Relaxed structures: P63/mmc Hf2S(0001) on R-3m KHoS2(0001)

8 cells of Hf2S(0001) on 6 of KHoS2(0001), with [11-20] along [1-100]; the film is strained by +2.9% and +2.9% in the plane and −2.1% along its normal. The learned potential PET-MAD placed the film on the substrate, for up to three pairs of terminations. DFT then relaxed up to 6 Å on each side of the interface, with the rest of the substrate held and the rest of the film rigid, and the same atoms of each slab alone.

The interface (32 Hf, 18 Ho, 18 K and 52 S atoms), relaxed in r2SCAN+rVV10:
120
Lattice="-5.9993 -3.4637 0 5.9993 -10.3911 0 0 0 48" pbc="T T F"
K 1.975 -10.406 7.138
K -0.024 -6.943 7.138
K -2.024 -3.479 7.138
S 0.002 -11.543 9.023
S -1.997 -8.079 9.023
S 1.994 -8.084 8.988
S -3.997 -4.615 9.023
S -0.006 -4.621 8.988
S -2.006 -1.157 8.988
Ho -0.021 -9.248 10.519
Ho 4.013 -9.231 10.477
Ho -2.02 -5.784 10.519
Ho 2.013 -5.767 10.477
Ho -4.02 -2.32 10.519
Ho 0.013 -2.304 10.477
S 2.014 -10.381 11.997
S 0.014 -6.918 11.997
S 3.984 -6.935 11.999
S -1.986 -3.454 11.997
S 1.985 -3.471 11.999
S -0.015 -0.007 11.999
K 0 -11.546 14.133
K -2 -8.082 14.133
K 2 -8.082 14.133
K -4 -4.618 14.133
K 0 -4.618 14.133
K -2 -1.155 14.133
S 0 -9.237 16.294
S 4 -9.237 16.294
S -2 -5.773 16.294
S 2 -5.773 16.294
S -4 -2.309 16.294
S 0 -2.309 16.294
Ho 2 -10.391 17.769
Ho 0 -6.927 17.769
Ho 4 -6.927 17.769
Ho -2 -3.464 17.769
Ho 2 -3.464 17.769
Ho 0 0 17.769
S 0 -11.546 19.244
S -2 -8.082 19.244
S 2 -8.082 19.244
S -4 -4.618 19.244
S 0 -4.618 19.244
S -2 -1.155 19.244
K 0 -9.237 21.405
K 4 -9.237 21.405
K -2 -5.773 21.405
K 2 -5.773 21.405
K -4 -2.309 21.405
K 0 -2.309 21.405
S -1.981 -10.381 23.528
S 1.996 -10.399 23.528
S -3.994 -6.919 23.548
S -0.009 -6.928 23.527
S -5.988 -3.462 23.549
S -2.02 -3.475 23.548
Ho 2.015 -8.072 25.005
Ho 0.008 -4.61 25.035
Ho -1.987 -1.153 25.036
Ho -0.006 -11.539 25.059
Ho -1.999 -8.094 25.058
Ho -4.03 -4.636 25.073
S 3.999 -9.226 26.435
S 2.005 -5.78 26.44
S 1.995 -12.674 26.476
S 0.032 -9.216 26.481
S -1.981 -5.793 26.47
S -0.033 -2.33 26.493
K 2.106 -10.277 28.549
K -2.291 -3.647 28.526
K 0.128 -6.88 28.564
S -1.413 -9.934 31.226
S 4.574 -9.939 31.231
S 1.581 -8.222 31.22
S -4.408 -4.724 31.238
S 1.57 -4.743 31.229
S 1.591 -11.696 31.263
S -1.427 -6.46 31.25
S -1.391 -2.996 31.308
Hf -0.429 -11.664 32.73
Hf -0.422 -8.212 32.747
Hf -3.432 -6.47 32.734
Hf 2.583 -6.468 32.721
Hf 2.588 -9.943 32.76
Hf -0.405 -4.75 32.778
Hf -3.411 -3.018 32.783
Hf -0.404 -1.249 32.757
Hf 0.581 -13.393 35.194
Hf 3.59 -11.668 35.194
Hf 0.584 -9.943 35.185
Hf -2.42 -8.207 35.179
Hf 3.585 -8.202 35.183
Hf 0.593 -6.483 35.188
Hf -2.417 -4.752 35.195
Hf 0.587 -3.005 35.191
S 1.584 -11.669 36.907
S -1.415 -9.937 36.907
S 4.584 -9.937 36.907
S 1.584 -8.205 36.907
S -1.415 -6.473 36.907
S -4.415 -4.742 36.907
S 1.584 -4.742 36.907
S -1.415 -3.01 36.907
Hf 0.584 -13.402 38.64
Hf 3.584 -11.67 38.64
Hf 0.584 -9.938 38.64
Hf -2.416 -8.206 38.64
Hf 3.584 -8.206 38.64
Hf 0.584 -6.474 38.64
Hf -2.416 -4.742 38.64
Hf 0.584 -3.01 38.64
Hf -0.418 -11.674 40.897
Hf 2.582 -9.943 40.897
Hf -0.418 -8.211 40.897
Hf -3.418 -6.479 40.897
Hf 2.582 -6.479 40.897
Hf -0.418 -4.747 40.897
Hf -3.418 -3.015 40.897
Hf -0.418 -1.283 40.897

The strained slab of P63/mmc Hf2S(0001) alone (32 Hf and 16 S atoms), relaxed in r2SCAN+rVV10:
48
Lattice="-5.9993 -3.4637 0 5.9993 -10.3911 0 0 0 23.04" pbc="T T F"
S 1.581 -11.67 6.68
S -1.418 -9.938 6.68
S 4.581 -9.938 6.68
S 1.581 -8.206 6.68
S -1.418 -6.474 6.68
S -4.418 -4.742 6.68
S 1.581 -4.742 6.68
S -1.418 -3.01 6.68
Hf -0.418 -11.669 8.155
Hf 2.581 -9.937 8.155
Hf -0.418 -8.205 8.156
Hf -3.418 -6.474 8.156
Hf 2.581 -6.473 8.155
Hf -0.418 -4.742 8.155
Hf -3.418 -3.01 8.156
Hf -0.418 -1.278 8.155
Hf 0.582 -13.401 10.615
Hf 3.582 -11.669 10.615
Hf 0.582 -9.937 10.615
Hf -2.417 -8.205 10.615
Hf 3.582 -8.205 10.615
Hf 0.582 -6.473 10.615
Hf -2.417 -4.741 10.615
Hf 0.582 -3.009 10.615
S 1.582 -11.668 12.329
S -1.418 -9.936 12.329
S 4.582 -9.936 12.329
S 1.582 -8.205 12.329
S -1.418 -6.473 12.329
S -4.417 -4.741 12.329
S 1.582 -4.741 12.329
S -1.418 -3.009 12.329
Hf 0.581 -13.401 14.063
Hf 3.581 -11.669 14.063
Hf 0.582 -9.937 14.063
Hf -2.418 -8.205 14.063
Hf 3.581 -8.205 14.063
Hf 0.581 -6.473 14.063
Hf -2.418 -4.742 14.063
Hf 0.582 -3.01 14.063
Hf -0.42 -11.674 16.319
Hf 2.579 -9.942 16.319
Hf -0.42 -8.21 16.319
Hf -3.42 -6.478 16.319
Hf 2.579 -6.478 16.319
Hf -0.42 -4.746 16.319
Hf -3.42 -3.014 16.319
Hf -0.42 -1.282 16.319

The interface (32 Hf, 18 Ho, 18 K and 52 S atoms), relaxed in r2SCAN+rVV10:
120
Lattice="-5.9993 -3.4637 0 5.9993 -10.3911 0 0 0 48" pbc="T T F"
K 1.975 -10.406 6.692
K -0.024 -6.943 6.692
K -2.024 -3.479 6.692
S 1.994 -8.084 8.542
S -0.006 -4.621 8.542
S -2.006 -1.157 8.542
S 0.002 -11.543 8.577
S -1.997 -8.079 8.577
S -3.997 -4.615 8.577
Ho 4.013 -9.231 10.03
Ho 2.013 -5.767 10.03
Ho 0.013 -2.304 10.03
Ho -0.021 -9.248 10.072
Ho -2.02 -5.784 10.072
Ho -4.02 -2.32 10.072
S 2.014 -10.381 11.551
S 0.014 -6.918 11.551
S 3.984 -6.935 11.552
S -1.986 -3.454 11.551
S 1.985 -3.471 11.552
S -0.015 -0.007 11.552
K 0 -11.546 13.686
K -2 -8.082 13.686
K 2 -8.082 13.686
K -4 -4.618 13.686
K 0 -4.618 13.686
K -2 -1.155 13.686
S 0 -9.237 15.847
S 4 -9.237 15.847
S -2 -5.773 15.847
S 2 -5.773 15.847
S -4 -2.309 15.847
S 0 -2.309 15.847
Ho 2 -10.391 17.322
Ho 0 -6.927 17.322
Ho 4 -6.927 17.322
Ho -2 -3.464 17.322
Ho 2 -3.464 17.322
Ho 0 0 17.322
S 0 -11.546 18.797
S -2 -8.082 18.797
S 2 -8.082 18.797
S -4 -4.618 18.797
S 0 -4.618 18.797
S -2 -1.155 18.797
K 0 -9.237 20.958
K 4 -9.237 20.958
K -2 -5.773 20.958
K 2 -5.773 20.958
K -4 -2.309 20.958
K 0 -2.309 20.958
S -1.99 -10.387 23.096
S 1.988 -10.398 23.094
S -3.99 -6.923 23.096
S -0.01 -6.934 23.095
S -5.99 -3.459 23.096
S -2.011 -3.471 23.094
Ho -0.018 -11.557 24.606
Ho -2.016 -8.093 24.604
Ho 2.015 -8.076 24.572
Ho -4.017 -4.63 24.604
Ho 0.015 -4.611 24.571
Ho -1.986 -1.147 24.57
S 0.006 -9.235 26.037
S 3.994 -9.242 26.026
S -1.994 -5.77 26.035
S 1.997 -5.776 26.026
S -3.994 -2.307 26.037
S -0.005 -2.313 26.025
K 2.003 -10.393 27.986
K 0.006 -6.922 27.974
K -1.998 -3.461 27.977
Hf -1.249 -11.508 31.69
Hf 1.672 -9.708 31.75
Hf -1.19 -7.873 31.72
Hf -4.25 -6.294 31.683
Hf 1.535 -6.294 31.716
Hf -1.324 -4.528 31.74
Hf -4.195 -2.659 31.703
Hf -1.474 -1.091 31.703
Hf -2.303 -9.715 33.94
Hf -5.308 -4.512 33.937
Hf 0.701 -11.444 34.027
Hf 3.688 -9.717 34.017
Hf -2.301 -6.251 34.023
Hf 0.692 -4.515 34.01
Hf 0.699 -7.991 34.061
Hf -2.302 -2.796 34.052
S -0.3 -13.19 35.737
S -0.324 -9.725 35.746
S -3.3 -7.996 35.737
S 2.714 -7.972 35.745
S -3.324 -4.528 35.741
S -0.287 -2.776 35.74
S 2.698 -11.448 35.755
S -0.302 -6.248 35.754
Hf 0.698 -11.451 37.469
Hf -2.302 -9.719 37.469
Hf 3.697 -9.719 37.469
Hf 0.698 -7.987 37.469
Hf -2.302 -6.255 37.469
Hf -5.302 -4.524 37.469
Hf 0.698 -4.524 37.469
Hf -2.302 -2.792 37.469
Hf -1.303 -11.454 39.858
Hf 1.697 -9.723 39.858
Hf -1.303 -7.991 39.858
Hf -4.303 -6.259 39.858
Hf 1.697 -6.259 39.858
Hf -1.303 -4.527 39.858
Hf -4.303 -2.795 39.858
Hf -1.303 -1.063 39.858
S -0.306 -13.185 41.339
S 2.694 -11.453 41.339
S -0.306 -9.722 41.339
S -3.305 -7.99 41.339
S 2.694 -7.99 41.339
S -0.306 -6.258 41.339
S -3.305 -4.526 41.339
S -0.306 -2.794 41.339

The strained slab of P63/mmc Hf2S(0001) alone (32 Hf and 16 S atoms), relaxed in r2SCAN+rVV10:
48
Lattice="-5.9993 -3.4637 0 5.9993 -10.3911 0 0 0 23.04" pbc="T T F"
Hf 1.735 -9.579 6.722
Hf 4.659 -8.083 6.683
Hf -1.189 -7.87 6.721
Hf 1.572 -6.349 6.694
Hf -4.261 -6.112 6.722
Hf -1.349 -4.614 6.682
Hf -4.416 -2.885 6.693
Hf -1.195 -0.944 6.721
Hf -2.312 -9.714 8.945
Hf 0.69 -11.434 8.967
Hf 3.692 -9.717 9.029
Hf -2.307 -6.253 9.029
Hf 0.688 -4.506 8.966
Hf -2.312 -2.786 8.951
Hf 0.694 -7.989 9.061
Hf -5.306 -4.523 9.059
S -0.303 -13.164 10.741
S 2.687 -11.46 10.731
S -0.323 -9.728 10.735
S -3.312 -7.997 10.729
S 2.704 -7.97 10.741
S -0.303 -6.236 10.74
S -3.296 -4.508 10.741
S -0.321 -2.8 10.735
Hf 0.693 -11.447 12.461
Hf -2.306 -9.715 12.461
Hf 3.693 -9.715 12.461
Hf 0.693 -7.983 12.461
Hf -2.306 -6.251 12.461
Hf -5.306 -4.519 12.461
Hf 0.693 -4.519 12.461
Hf -2.306 -2.787 12.461
Hf -1.307 -11.45 14.85
Hf 1.692 -9.718 14.85
Hf -1.307 -7.986 14.85
Hf -4.307 -6.255 14.85
Hf 1.692 -6.255 14.85
Hf -1.307 -4.523 14.85
Hf -4.307 -2.791 14.85
Hf -1.307 -1.059 14.85
S -0.31 -13.181 16.331
S 2.69 -11.449 16.331
S -0.31 -9.717 16.331
S -3.31 -7.985 16.331
S 2.69 -7.985 16.331
S -0.31 -6.253 16.331
S -3.31 -4.521 16.331
S -0.31 -2.79 16.331
